Relaxed structures: Fm-3m Ag(111) on Fm-3m Ni(100)

5 cells of Ag(111) on 6 of Ni(100), with [1-21] along [011]; the film is strained by +2.0% and −1.9% in the plane and +0.1% along its normal. The learned potential PET-MAD placed the film on the substrate, for up to three pairs of terminations. DFT then relaxed up to 6 Å on each side of the interface, with the rest of the substrate held and the rest of the film rigid, and the same atoms of each slab alone.

The interface (Ag25Ni42), relaxed in r2SCAN+rVV10:
67
Lattice="-4.9059 0 0 -2.4529 -7.3588 0 0 0 35.84" pbc="T T F"
Ni -4.906 -4.906 6.928
Ni -2.453 -4.906 6.928
Ni -4.906 -2.453 6.928
Ni -2.453 -2.453 6.928
Ni -2.453 0 6.928
Ni 0 0 6.928
Ni -6.132 -6.132 8.662
Ni -3.679 -6.132 8.662
Ni -3.679 -3.679 8.662
Ni -1.227 -3.679 8.662
Ni -3.679 -1.226 8.662
Ni -1.227 -1.226 8.662
Ni -4.906 -4.906 10.397
Ni -2.453 -4.906 10.397
Ni -4.906 -2.453 10.397
Ni -2.453 -2.453 10.397
Ni -2.453 0 10.397
Ni 0 0 10.397
Ni -6.132 -6.132 12.131
Ni -3.679 -6.132 12.131
Ni -3.679 -3.679 12.131
Ni -1.227 -3.679 12.131
Ni -3.679 -1.226 12.131
Ni -1.227 -1.226 12.131
Ni -4.907 -4.903 13.87
Ni -2.45 -4.905 13.87
Ni -4.907 -2.454 13.87
Ni -2.45 -2.455 13.87
Ni -4.905 0 13.868
Ni -2.452 0 13.867
Ni -6.129 -6.13 15.615
Ni -3.677 -6.13 15.603
Ni -6.129 -3.679 15.631
Ni -3.677 -3.679 15.607
Ni -3.677 -1.228 15.603
Ni -1.224 -1.228 15.615
Ni -7.355 -7.357 17.295
Ni -4.889 -4.912 17.315
Ni -2.462 -4.909 17.312
Ni -4.889 -2.447 17.315
Ni -2.461 -2.447 17.312
Ni -2.449 -0.001 17.294
Ag -3.677 -3.679 19.418
Ag -3.677 -6.555 19.467
Ag -3.677 -0.804 19.467
Ag -6.129 -5.191 19.574
Ag -1.223 -2.171 19.574
Ag -5.363 -6.655 21.853
Ag -2.925 -5.154 21.852
Ag -5.361 -3.691 21.857
Ag -2.926 -2.229 21.852
Ag -0.457 -0.727 21.854
Ag -7.073 -6.623 24.187
Ag -4.62 -5.151 24.187
Ag -2.167 -3.679 24.187
Ag -4.62 -2.208 24.187
Ag -2.167 -0.736 24.187
Ag -3.848 -6.623 26.529
Ag -6.301 -5.152 26.529
Ag -3.848 -3.68 26.529
Ag -1.395 -2.208 26.529
Ag -3.848 -0.736 26.529
Ag -5.526 -6.623 28.891
Ag -3.073 -5.152 28.891
Ag -5.526 -3.68 28.891
Ag -3.073 -2.208 28.891
Ag -0.62 -0.736 28.891

The strained slab of Fm-3m Ag(111) alone (Ag25), relaxed in r2SCAN+rVV10:
25
Lattice="-4.9059 0 0 -2.4529 -7.3588 0 0 0 23.04" pbc="T T F"
Ag -3.679 -6.629 6.815
Ag -6.132 -5.16 6.817
Ag -3.681 -3.687 6.819
Ag -1.226 -2.216 6.817
Ag -3.679 -0.744 6.816
Ag -5.361 -6.631 9.178
Ag -2.908 -5.16 9.178
Ag -5.364 -3.688 9.177
Ag -2.91 -2.214 9.178
Ag -0.459 -0.742 9.177
Ag -7.052 -6.63 11.521
Ag -4.599 -5.159 11.521
Ag -2.146 -3.687 11.521
Ag -4.599 -2.215 11.521
Ag -2.146 -0.743 11.521
Ag -3.827 -6.631 13.863
Ag -6.28 -5.159 13.863
Ag -3.827 -3.687 13.863
Ag -1.374 -2.216 13.863
Ag -3.827 -0.744 13.863
Ag -5.505 -6.631 16.225
Ag -3.052 -5.159 16.225
Ag -5.505 -3.687 16.225
Ag -3.052 -2.216 16.225
Ag -0.599 -0.744 16.225
